Relaxed structures from a DFT study of Al substituting for Si at the coincidence interface of B20 CoSi(001) with O-terminated α-quartz SiO2(0001)

They can include metastable forms and reference structures, such as a clean host or a free molecule. Learned potentials proposed many of the starting structures, and made any amorphous part.

A periodic cell (AlCo81O84Si115, net moment 21.4 μB), relaxed in r2SCAN with the first 53 atoms held:
281
Lattice="8.7644 0 0 -4.3822 17.5288 0 0.4487 0.4788 22.386" pbc="T T T"
Si 4.961 2.106 0.055
Si 5.24 7.024 0.192
Co 1.742 8.999 0.379
Si 0.798 11.449 0.407
Si 0.875 2.585 0.453
Si -3.545 15.672 0.505
Si 0.904 15.664 0.513
Co 1.72 0.313 0.612
Co 6.08 4.742 0.554
Co 1.71 4.808 0.555
Si 0.775 6.864 0.585
Co 6.117 9.206 0.722
Co 1.696 13.531 0.729
Co 6.09 0.322 0.773
Co -2.66 13.545 0.801
Si -0.496 4.602 1.247
Si 8.269 0.207 1.279
Si -0.508 8.976 1.32
Si 3.877 13.313 1.329
Si 3.868 0.141 1.441
Co 3.057 2.437 1.383
Si 3.843 4.599 1.356
Co -1.408 6.84 1.446
Co 3.075 6.915 1.446
Si 3.875 9.056 1.356
Co -1.292 11.284 1.366
Si -0.504 13.457 1.439
Co 7.423 2.461 1.516
Co 2.893 11.208 1.535
Co -1.381 15.606 1.588
Co 3.031 15.618 1.562
Si 5.923 9.866 20.24
Si 1.779 1.91 20.289
Si 1.935 6.838 20.293
Si 1.665 12.05 20.29
Si -2.712 14.77 20.303
Si 1.408 17.558 20.334
Si 5.902 5.007 20.362
O 5.599 11.293 20.96
O 2.257 5.487 21.055
O 2.32 0.68 21.152
O 5.605 1.396 21.216
O 0.958 2.953 21.24
O -2.026 13.551 21.185
O 5.63 6.295 21.336
O 5.339 15.816 21.296
O 1.158 16.252 21.252
O 1.503 8 21.426
O 6.083 8.739 21.401
O 1.635 10.843 21.438
O 1.351 13.187 21.415
O 6.093 3.86 21.544
Si -2.283 12.115 22.076
Co 0.815 1.568 2.695
Co 5.182 1.576 2.746
Si 1.702 3.798 2.692
Si 6.034 3.771 2.683
Co 0.805 5.925 2.73
Co 5.17 5.914 2.714
Si 6.025 8.148 2.745
Si 1.686 8.172 2.706
Co 0.769 10.275 2.667
Co 5.174 10.331 2.792
Si -2.738 12.51 2.774
Si 1.654 12.556 2.796
Co 0.788 14.71 2.848
Co 5.146 14.697 2.797
Si -2.723 16.947 2.778
Si 1.689 16.934 2.808
Si -1.34 5.958 3.534
Si -1.369 10.345 3.536
Si 3.039 1.593 3.558
Si 7.434 1.583 3.57
Co -0.423 3.71 3.643
Co 3.933 3.714 3.62
Si 3.043 5.969 3.552
Co -0.439 8.107 3.633
Co 3.927 8.101 3.646
Si 3.033 10.34 3.584
Si -1.363 14.73 3.642
Si 3.035 14.733 3.628
Co -0.455 12.464 3.67
Co 3.907 12.476 3.707
Co -0.431 16.876 3.708
Co 3.94 16.886 3.679
Co 1.727 0.282 4.919
Co 6.117 0.288 4.939
Co 1.737 4.637 4.882
Co 6.128 4.624 4.855
Si 0.858 6.77 4.947
Si 5.236 6.762 4.945
Co 1.714 9.047 4.89
Co 6.088 9.015 4.901
Co -2.674 13.409 4.939
Si 0.872 2.403 4.97
Si 5.234 2.408 4.96
Si 0.829 11.158 4.983
Si 5.241 11.166 4.993
Co 1.723 13.392 4.954
Si -3.549 15.558 5.012
Si 0.844 15.556 5.057
Si 3.843 0.212 5.844
Si 8.241 0.208 5.829
Co 3.01 2.434 5.835
Co 7.361 2.462 5.815
Si -0.509 4.605 5.757
Si 3.868 4.58 5.762
Co -1.387 6.823 5.782
Co 2.988 6.824 5.811
Si -0.547 8.982 5.762
Si 3.851 8.957 5.783
Si -0.518 13.357 5.811
Si 3.853 13.368 5.829
Co -1.404 15.63 5.842
Co -1.391 11.215 5.851
Co 2.939 11.233 5.867
Co 2.966 15.616 5.863
Co 0.77 1.542 7.104
Co 5.203 1.504 7.076
Si 1.688 3.738 7.138
Co 0.829 5.904 7.091
Co 5.185 5.891 7.071
Si 6.043 8.134 7.117
Co 0.813 10.233 7.089
Co 5.131 10.285 7.109
Si 6.088 3.721 7.223
Si 1.688 8.119 7.165
Si -2.739 12.527 7.199
Co 0.8 14.676 7.19
Co 5.145 14.699 7.153
Si -2.723 16.937 7.214
Si 1.657 16.936 7.324
Si 1.642 12.48 7.385
Si -1.412 14.65 7.83
Si 7.456 5.995 7.938
Si 2.966 14.689 7.938
Si 7.394 1.515 8.004
Si 3.154 1.597 8.038
Co 3.937 3.725 7.968
Co -0.424 3.792 7.953
Si 3.038 5.942 7.951
Co -0.458 8.097 7.954
Si 2.991 10.29 7.965
Si -1.264 10.401 8.032
Co 3.901 12.467 8.006
Co -0.547 12.572 8.046
Co 3.906 16.9 8.043
Co 3.891 8.069 8.059
Co -0.513 16.805 8.217
Co 1.72 0.436 9.246
Co 6.164 4.742 9.237
Co 6.12 9.057 9.179
Co 1.704 4.628 9.29
Si 5.3 6.823 9.347
Co 1.735 8.932 9.382
Co -2.741 13.396 9.36
Si 0.684 2.425 9.523
Si 0.815 6.806 9.457
Co 0.655 11.121 9.513
Si 5.221 11.122 9.46
Co 1.712 15.98 9.474
Co 5.576 0.744 9.615
Co 1.914 13.387 9.578
Si -2.645 15.756 9.619
Co 7.134 2.72 9.839
Co -0.283 14.554 9.776
Co 4.027 15.031 9.837
Si 4.043 4.721 9.941
Si -0.527 9.1 10.03
Co 2.947 11.079 10.013
Co -1.33 6.988 10.149
Co 3.048 2.501 10.215
Si -0.502 4.736 10.205
Co 2.967 6.691 10.235
Si 4.004 9.043 10.161
Al 3.575 17.705 10.321
Si -1.033 12.384 10.406
Si -0.79 17.627 10.485
Si 4.065 12.911 10.614
Si 1.651 14.745 11.342
Si 5.779 2.091 11.437
Si 1.907 5.106 11.437
Si 1.63 10.038 11.466
O 4.03 8.06 11.58
O 0.22 4.948 11.916
O 4.308 2.748 11.978
O 7.12 6.777 12.021
O -1.295 12.095 12.015
O -1.095 17.093 12.038
O 3.987 17.674 11.996
O 0.176 14.878 12.099
O 4.328 12.796 12.242
O 0.177 9.969 12.279
O 2.618 14.752 12.654
O 2.563 4.511 12.8
O 2.522 9.712 12.819
O 6.535 1.848 12.873
Si -0.673 5.981 12.964
Si 3.645 8.592 13.094
Si -0.553 11.159 13.111
Si -0.445 16.033 13.082
Si 7.917 1.026 13.241
Si 3.688 3.473 13.324
Si 3.685 13.762 13.361
O 0.33 2.05 13.714
O 0.49 6.85 13.675
O 4.908 9.264 13.8
O 0.515 12.07 13.905
O 0.668 16.824 13.931
O 7.394 5.007 14.045
O 3.045 7.402 14.005
O 4.813 14.689 13.999
O 4.828 4.287 14.083
O -1.527 10.41 14.129
O -1.435 15.274 14.096
O 2.948 2.365 14.217
O 2.982 12.854 14.485
O 3.15 17.615 14.501
Si 1.651 7.062 14.774
Si 1.482 2.052 14.851
Si 6.048 9.635 14.87
Si -2.66 14.654 14.943
Si 6.154 4.553 14.971
Si 1.613 12.255 15.079
Si 1.749 17.104 15.103
O 1.544 0.588 15.506
O -2.395 13.14 15.473
O 1.85 5.717 15.626
O 6.562 8.268 15.565
O 6.53 3.187 15.735
O 1.232 8.285 15.739
O 1.957 10.831 15.738
O 2.057 15.715 15.858
O 1.172 3.177 15.964
O 5.823 5.742 16.013
O 5.497 10.658 15.993
O 5.554 0.72 16.099
O 1.036 13.286 16.187
O -2.971 15.559 16.23
Si 1.478 9.592 16.645
Si 5.869 12.104 16.624
Si 1.445 4.582 16.703
Si 6.09 7.187 16.678
Si -3.014 17.088 16.731
Si 5.964 2.118 16.816
Si 1.461 14.668 16.927
O 4.702 7.694 17.329
O 4.511 12.62 17.327
O 0.093 9.995 17.369
O 4.657 2.747 17.513
O 0.078 4.982 17.465
O 4.339 17.288 17.493
O 0.146 15.323 17.576
O 2.682 4.481 17.729
O 2.625 9.301 17.735
O -1.698 11.933 17.709
O -1.726 17.283 17.681
O 7.245 7.061 17.803
O 7.146 1.87 17.885
O 2.607 14.35 18.024
Si 3.812 8.468 18.428
Si -0.635 10.956 18.439
Si 3.765 3.61 18.547
Si -0.679 16.372 18.496
Si 8.15 0.812 18.589
Si -0.542 6.003 18.554
Si 3.777 13.37 18.552
O 0.685 1.562 19.142
O 0.344 17.445 19.133
O 4.738 9.528 19.225
O 0.466 11.849 19.227
O 4.747 4.646 19.331
O 0.659 6.784 19.275
O 4.908 14.191 19.337
O 3.203 7.411 19.466
O -1.425 10.005 19.483
O 3.059 12.269 19.519
O -1.496 15.444 19.521
O 3.041 2.64 19.581
O 7.314 5.179 19.616
O 2.914 17.569 19.727

A periodic cell (AlCo81O84Si115, net moment 21.6 μB), relaxed in r2SCAN with the first 53 atoms held:
281
Lattice="8.7644 0 0 -4.3822 17.5288 0 0.4487 0.4788 22.386" pbc="T T T"
Si 4.961 2.106 0.055
Si 5.24 7.024 0.192
Co 1.742 8.999 0.379
Si 0.798 11.449 0.407
Si 0.875 2.585 0.453
Si -3.545 15.672 0.505
Si 0.904 15.664 0.513
Co 1.72 0.313 0.612
Co 6.08 4.742 0.554
Co 1.71 4.808 0.555
Si 0.775 6.864 0.585
Co 6.117 9.206 0.722
Co 1.696 13.531 0.729
Co 6.09 0.322 0.773
Co -2.66 13.545 0.801
Si -0.496 4.602 1.247
Si 8.269 0.207 1.279
Si -0.508 8.976 1.32
Si 3.877 13.313 1.329
Si 3.868 0.141 1.441
Co 3.057 2.437 1.383
Si 3.843 4.599 1.356
Co -1.408 6.84 1.446
Co 3.075 6.915 1.446
Si 3.875 9.056 1.356
Co -1.292 11.284 1.366
Si -0.504 13.457 1.439
Co 7.423 2.461 1.516
Co 2.893 11.208 1.535
Co -1.381 15.606 1.588
Co 3.031 15.618 1.562
Si 5.923 9.866 20.24
Si 1.779 1.91 20.289
Si 1.935 6.838 20.293
Si 1.665 12.05 20.29
Si -2.712 14.77 20.303
Si 1.408 17.558 20.334
Si 5.902 5.007 20.362
O 5.599 11.293 20.96
O 2.257 5.487 21.055
O 2.32 0.68 21.152
O 5.605 1.396 21.216
O 0.958 2.953 21.24
O -2.026 13.551 21.185
O 5.63 6.295 21.336
O 5.339 15.816 21.296
O 1.158 16.252 21.252
O 1.503 8 21.426
O 6.083 8.739 21.401
O 1.635 10.843 21.438
O 1.351 13.187 21.415
O 6.093 3.86 21.544
Si -2.283 12.115 22.076
Co 0.814 1.569 2.697
Co 5.181 1.576 2.748
Si 1.701 3.8 2.693
Si 6.034 3.772 2.684
Co 0.807 5.927 2.728
Co 5.17 5.915 2.713
Si 6.027 8.149 2.744
Si 1.688 8.173 2.705
Co 0.772 10.277 2.666
Co 5.177 10.334 2.79
Si -2.734 12.513 2.775
Si 1.659 12.56 2.796
Co 5.147 14.699 2.797
Si -2.721 16.949 2.778
Si 1.691 16.937 2.811
Co 0.791 14.715 2.85
Si -1.338 5.96 3.533
Si -1.364 10.35 3.536
Si 3.04 1.595 3.559
Si 7.433 1.585 3.572
Co -0.425 3.712 3.642
Co 3.931 3.715 3.622
Si 3.042 5.97 3.552
Co -0.434 8.11 3.633
Co 3.929 8.103 3.645
Si 3.038 10.344 3.585
Si -1.359 14.734 3.642
Si 3.038 14.739 3.632
Co -0.448 12.469 3.67
Co 3.912 12.481 3.71
Co -0.432 16.878 3.713
Co 3.945 16.891 3.682
Co 1.728 0.292 4.925
Co 6.116 0.293 4.948
Co 1.739 4.637 4.887
Co 6.126 4.628 4.854
Si 0.86 6.772 4.945
Si 5.237 6.764 4.943
Co 6.096 9.018 4.897
Co 1.721 9.053 4.889
Co -2.669 13.416 4.937
Si 0.873 2.411 4.97
Si 5.23 2.41 4.96
Si 0.841 11.165 4.984
Si 5.248 11.17 4.991
Co 1.731 13.398 4.955
Si -3.546 15.562 5.014
Si 0.851 15.562 5.063
Si 8.24 0.213 5.835
Co 7.356 2.473 5.81
Si -0.51 4.61 5.754
Si 3.865 4.58 5.766
Co -1.384 6.825 5.78
Co 2.988 6.821 5.807
Si -0.537 8.987 5.761
Si 3.859 8.959 5.782
Co -1.38 11.223 5.841
Si -0.505 13.368 5.809
Si 3.86 13.378 5.831
Co -1.405 15.64 5.843
Si 3.843 0.215 5.854
Co 3.011 2.431 5.851
Co 2.947 11.236 5.875
Co 2.977 15.627 5.87
Co 0.773 1.546 7.1
Co 5.207 1.509 7.088
Si 1.688 3.743 7.147
Co 0.825 5.902 7.088
Co 5.183 5.891 7.071
Si 6.05 8.139 7.11
Co 0.827 10.242 7.09
Co 5.145 10.292 7.103
Si 6.082 3.737 7.219
Si 1.697 8.124 7.163
Si -2.731 12.534 7.188
Co 0.815 14.683 7.196
Co 5.15 14.717 7.16
Si -2.725 16.942 7.234
Si 1.659 16.942 7.335
Si 1.661 12.478 7.407
Si -1.397 14.655 7.823
Si 7.452 6 7.941
Co -0.439 8.091 7.942
Si 7.397 1.538 7.976
Co 3.934 3.722 7.977
Co -0.43 3.79 7.959
Si 3.034 5.953 7.96
Co 3.896 8.06 8.018
Si 3.026 10.271 7.987
Si -1.249 10.414 8.016
Co 3.917 12.478 7.997
Co -0.541 12.584 8.031
Si 2.984 14.711 7.953
Si 3.15 1.589 8.061
Co 3.893 16.933 8.104
Co -0.511 16.821 8.245
Co 6.17 9.079 9.145
Co 6.152 4.745 9.249
Co 1.699 0.44 9.268
Co 1.696 4.639 9.293
Si 5.297 6.85 9.339
Co -2.742 13.408 9.345
Co 1.707 8.958 9.365
Si 0.684 2.439 9.533
Si 0.821 6.821 9.465
Si 5.201 11.122 9.457
Co 0.621 11.156 9.516
Co 1.746 16.024 9.47
Co 5.449 0.874 9.635
Co 1.948 13.442 9.56
Si -2.564 15.747 9.632
Co 7.142 2.689 9.842
Co -0.262 14.537 9.775
Si 4.027 4.732 9.947
Co 4.073 15.104 9.853
Si -0.516 9.111 10.023
Co 2.878 11.166 9.984
Co -1.333 6.997 10.137
Co 3.022 2.509 10.223
Si -0.515 4.74 10.198
Si 3.236 17.688 10.201
Co 2.953 6.677 10.276
Al 4.033 9.025 10.28
Si -1.087 12.37 10.407
Si -0.838 17.651 10.522
Si 4.06 12.95 10.595
Si 1.66 14.786 11.321
Si 5.702 2.168 11.425
Si 1.876 5.108 11.452
Si 1.668 10.03 11.46
O 3.99 7.896 11.676
O 3.811 17.705 11.765
O 0.183 4.95 11.913
O 4.264 2.832 11.996
O 7.107 6.804 12.007
O -1.332 12.075 12.016
O 0.173 14.873 12.073
O -1.139 17.076 12.059
O 0.189 9.975 12.242
O 4.333 12.835 12.222
O 2.613 14.781 12.648
O 6.489 1.87 12.841
O 2.494 4.528 12.843
O 2.527 9.656 12.821
Si -0.713 5.986 12.956
Si 7.852 1.004 13.121
Si 3.615 8.5 13.138
Si -0.574 11.131 13.095
Si -0.475 15.996 13.073
Si 3.625 3.497 13.358
Si 3.661 13.766 13.351
O 0.328 1.937 13.6
O 0.442 6.837 13.698
O 4.877 9.198 13.834
O 0.469 12.047 13.915
O 0.618 16.789 13.942
O 7.324 4.999 14.006
O 4.771 14.68 14.038
O 2.998 7.369 14.107
O -1.548 10.351 14.087
O -1.464 15.214 14.065
O 2.901 2.338 14.199
O 4.756 4.285 14.154
O 3.127 17.522 14.331
O 2.944 12.825 14.44
Si 1.428 2 14.8
Si 1.584 7.036 14.82
Si 6.039 9.592 14.866
Si -2.676 14.617 14.944
Si 6.122 4.546 14.979
Si 1.589 12.23 15.066
Si 1.757 17.061 15.052
O 1.494 0.549 15.482
O -2.409 13.102 15.46
O 6.579 8.239 15.571
O 6.535 3.178 15.719
O 1.764 5.682 15.657
O 1.94 10.803 15.721
O 1.16 8.26 15.778
O 2.079 15.688 15.829
O 1.078 3.139 15.89
O 5.824 5.723 16.037
O 5.511 10.625 15.995
O 5.629 0.7 16.054
O 1.04 13.27 16.182
O -2.944 15.526 16.239
Si 1.467 9.577 16.649
Si 5.865 12.074 16.622
Si 1.406 4.503 16.695
Si 6.108 7.169 16.691
Si -3.005 17.059 16.726
Si 6 2.094 16.799
Si 1.474 14.655 16.912
O 4.51 12.596 17.325
O 4.731 7.682 17.356
O 0.1 10.002 17.39
O 4.694 2.689 17.528
O 0.075 4.888 17.523
O 4.358 17.248 17.508
O 0.167 15.323 17.565
O -1.701 17.282 17.645
O 2.69 4.372 17.66
O 2.639 9.284 17.712
O -1.702 11.929 17.711
O 7.28 7.026 17.793
O 7.189 1.852 17.855
O 2.621 14.343 18.009
Si 3.82 8.464 18.429
Si -0.637 10.961 18.449
Si 3.786 3.571 18.534
Si 3.783 13.358 18.548
Si -0.67 16.367 18.483
Si 8.168 0.792 18.587
Si -0.527 5.968 18.563
O 0.7 1.551 19.134
O 0.347 17.44 19.13
O 4.735 9.534 19.226
O 0.458 11.862 19.235
O 4.757 4.631 19.311
O 0.675 6.768 19.261
O 4.911 14.18 19.337
O 3.206 7.414 19.47
O -1.424 10.004 19.489
O 3.056 12.264 19.515
O -1.506 15.446 19.502
O 3.053 2.634 19.591
O 7.323 5.178 19.641
O 2.915 17.571 19.726

A periodic cell (AlCo81O84Si115, net moment 21 μB), relaxed in r2SCAN with the first 53 atoms held:
281
Lattice="8.7644 0 0 -4.3822 17.5288 0 0.4487 0.4788 22.386" pbc="T T T"
Si 4.961 2.106 0.055
Si 5.24 7.024 0.192
Co 1.742 8.999 0.379
Si 0.798 11.449 0.407
Si 0.875 2.585 0.453
Si -3.545 15.672 0.505
Si 0.904 15.664 0.513
Co 1.72 0.313 0.612
Co 6.08 4.742 0.554
Co 1.71 4.808 0.555
Si 0.775 6.864 0.585
Co 6.117 9.206 0.722
Co 1.696 13.531 0.729
Co 6.09 0.322 0.773
Co -2.66 13.545 0.801
Si -0.496 4.602 1.247
Si 8.269 0.207 1.279
Si -0.508 8.976 1.32
Si 3.877 13.313 1.329
Si 3.868 0.141 1.441
Co 3.057 2.437 1.383
Si 3.843 4.599 1.356
Co -1.408 6.84 1.446
Co 3.075 6.915 1.446
Si 3.875 9.056 1.356
Co -1.292 11.284 1.366
Si -0.504 13.457 1.439
Co 7.423 2.461 1.516
Co 2.893 11.208 1.535
Co -1.381 15.606 1.588
Co 3.031 15.618 1.562
Si 5.923 9.866 20.24
Si 1.779 1.91 20.289
Si 1.935 6.838 20.293
Si 1.665 12.05 20.29
Si -2.712 14.77 20.303
Si 1.408 17.558 20.334
Si 5.902 5.007 20.362
O 5.599 11.293 20.96
O 2.257 5.487 21.055
O 2.32 0.68 21.152
O 5.605 1.396 21.216
O 0.958 2.953 21.24
O -2.026 13.551 21.185
O 5.63 6.295 21.336
O 5.339 15.816 21.296
O 1.158 16.252 21.252
O 1.503 8 21.426
O 6.083 8.739 21.401
O 1.635 10.843 21.438
O 1.351 13.187 21.415
O 6.093 3.86 21.544
Si -2.283 12.115 22.076
Co 0.816 1.568 2.697
Si 1.702 3.797 2.693
Si 6.033 3.77 2.683
Co 0.806 5.924 2.73
Co 5.17 5.913 2.714
Si 6.025 8.148 2.744
Si 1.686 8.173 2.705
Co 0.769 10.277 2.666
Co 5.182 1.573 2.75
Co 5.174 10.333 2.788
Si -2.737 12.512 2.774
Si 1.655 12.559 2.797
Co 5.146 14.699 2.8
Si -2.722 16.948 2.783
Si 1.69 16.935 2.813
Co 0.788 14.714 2.853
Si -1.339 5.959 3.533
Si -1.369 10.348 3.535
Si 3.039 1.592 3.562
Si 7.435 1.582 3.573
Co -0.423 3.71 3.643
Co 3.933 3.712 3.623
Si 3.043 5.97 3.551
Co -0.438 8.108 3.631
Co 3.926 8.102 3.643
Si 3.033 10.342 3.583
Si -1.361 14.735 3.648
Si 3.036 14.74 3.634
Co -0.454 12.469 3.672
Co 3.909 12.481 3.706
Co -0.432 16.876 3.719
Co 3.941 16.888 3.685
Co 1.734 0.282 4.931
Co 1.738 4.637 4.882
Co 6.127 4.627 4.854
Si 0.857 6.772 4.945
Si 5.236 6.764 4.942
Co 6.088 9.015 4.897
Co 1.712 9.051 4.889
Co -2.673 13.413 4.936
Co 6.12 0.288 4.952
Si 0.876 2.403 4.97
Si 5.236 2.406 4.961
Si 0.83 11.164 4.981
Si 5.242 11.167 4.988
Co 1.725 13.397 4.954
Si -3.542 15.566 5.023
Si 0.846 15.56 5.07
Si 8.248 0.205 5.844
Co 3.015 2.437 5.846
Co 7.361 2.467 5.812
Si -0.508 4.608 5.754
Si 3.868 4.584 5.762
Co -1.386 6.824 5.781
Co 2.986 6.828 5.808
Si -0.546 8.984 5.76
Si 3.85 8.958 5.778
Co -1.391 11.215 5.841
Si -0.52 13.366 5.819
Si 3.858 13.373 5.826
Si 3.843 0.211 5.864
Co 2.941 11.235 5.861
Co -1.406 15.633 5.862
Co 2.976 15.628 5.88
Co 0.764 1.546 7.101
Co 5.218 1.506 7.089
Si 1.688 3.744 7.146
Co 0.825 5.907 7.089
Co 5.185 5.896 7.07
Si 6.041 8.134 7.111
Co 0.812 10.241 7.089
Co 5.13 10.28 7.1
Si 6.087 3.736 7.212
Si 1.686 8.125 7.163
Si -2.736 12.53 7.188
Co 0.805 14.675 7.194
Co 5.143 14.7 7.154
Si -2.712 16.94 7.273
Si 1.665 16.937 7.346
Si 1.648 12.488 7.374
Si 3.035 5.952 7.947
Si 7.453 6 7.94
Si -1.412 14.653 7.868
Si 2.972 14.68 7.946
Si 7.41 1.532 8
Si 3.167 1.604 8.047
Co 3.939 3.735 7.971
Co -0.429 3.799 7.956
Co -0.458 8.102 7.951
Si 2.992 10.295 7.962
Si -1.273 10.396 8.017
Co -0.542 12.549 8.031
Co 3.906 12.459 7.993
Co 3.888 8.074 8.056
Co 3.922 16.912 8.131
Co -0.503 16.825 8.255
Co 6.163 4.739 9.242
Co 6.118 9.053 9.173
Co 1.712 0.535 9.263
Co 1.702 4.655 9.291
Si 5.298 6.826 9.344
Co -2.745 13.356 9.346
Co 1.73 8.944 9.378
Si 0.691 2.484 9.545
Si 0.812 6.822 9.46
Co 0.645 11.14 9.531
Si 5.219 11.114 9.45
Co 1.737 15.992 9.469
Co 5.497 0.862 9.635
Co 1.944 13.363 9.577
Co -0.221 14.481 9.77
Al -2.586 15.769 9.783
Co 7.147 2.711 9.854
Si 4.037 4.745 9.941
Co 3.978 15.024 9.867
Si -0.533 9.111 10.027
Co 2.95 11.079 10.012
Co -1.335 6.995 10.143
Co 3.057 2.544 10.22
Si -0.506 4.747 10.206
Co 2.964 6.71 10.238
Si 4.005 9.048 10.16
Si 3.254 17.604 10.22
Si -1.076 12.364 10.424
Si -0.826 17.676 10.503
Si 4.087 12.911 10.62
Si 1.682 14.749 11.319
Si 5.716 2.156 11.43
Si 1.895 5.135 11.441
Si 1.626 10.047 11.468
O 4.026 8.066 11.58
O 3.827 17.699 11.779
O 0.206 4.967 11.917
O 4.282 2.827 12
O 7.106 6.799 12.017
O -1.323 12.078 12.035
O -1.136 17.051 12.033
O 0.202 14.867 12.08
O 0.177 9.967 12.288
O 4.317 12.762 12.252
O 2.634 14.754 12.648
O 6.504 1.869 12.848
O 2.531 4.559 12.826
O 2.525 9.724 12.818
Si -0.694 5.997 12.961
Si 7.869 1.009 13.128
Si 3.638 8.596 13.093
Si -0.56 11.15 13.122
Si -0.446 16 13.065
Si 3.648 3.516 13.351
Si 3.685 13.748 13.358
O 0.342 1.952 13.596
O 0.463 6.856 13.69
O 4.903 9.255 13.809
O 0.506 12.069 13.911
O 0.643 16.817 13.918
O 7.355 5.012 14.023
O 3.026 7.404 13.997
O 4.82 14.674 13.989
O 4.784 4.301 14.143
O -1.524 10.397 14.145
O -1.425 15.227 14.077
O 2.912 2.369 14.198
O 3.148 17.534 14.347
O 2.974 12.857 14.491
Si 1.438 2.035 14.798
Si 1.638 7.063 14.775
Si 6.045 9.625 14.877
Si -2.654 14.632 14.935
Si 6.142 4.561 14.982
Si 1.766 17.079 15.05
Si 1.606 12.254 15.081
O 1.506 0.594 15.498
O -2.398 13.122 15.474
O 1.842 5.717 15.625
O 6.564 8.258 15.569
O 6.545 3.193 15.727
O 1.229 8.284 15.745
O 1.954 10.831 15.741
O 2.072 15.704 15.828
O 1.084 3.192 15.867
O 5.63 0.717 16.048
O 5.833 5.739 16.038
O 5.492 10.645 16.003
O 1.032 13.287 16.19
O -2.956 15.557 16.21
Si 1.478 9.592 16.648
Si 5.865 12.092 16.629
Si 1.426 4.555 16.669
Si 6.098 7.187 16.692
Si -3.01 17.081 16.72
Si 5.995 2.109 16.8
Si 1.47 14.673 16.915
O 4.71 7.695 17.34
O 4.51 12.617 17.328
O 0.093 9.994 17.373
O 4.683 2.708 17.514
O 0.082 4.963 17.468
O 4.347 17.267 17.495
O 0.16 15.34 17.563
O 2.682 4.398 17.667
O 2.627 9.301 17.736
O -1.701 11.929 17.713
O -1.714 17.287 17.656
O 7.26 7.061 17.807
O 7.175 1.863 17.869
O 2.616 14.36 18.013
Si 3.812 8.47 18.432
Si -0.635 10.954 18.442
Si 3.778 3.583 18.53
Si 3.777 13.373 18.55
Si -0.677 16.375 18.487
Si 8.16 0.799 18.586
Si -0.536 5.993 18.553
O 0.694 1.552 19.138
O 0.341 17.447 19.134
O 4.735 9.532 19.227
O 0.464 11.849 19.229
O 4.751 4.633 19.317
O 0.666 6.776 19.27
O 4.907 14.19 19.338
O 3.205 7.411 19.467
O -1.425 10.001 19.484
O 3.054 12.274 19.514
O -1.504 15.445 19.504
O 3.046 2.635 19.579
O 7.315 5.177 19.616
O 2.912 17.567 19.722
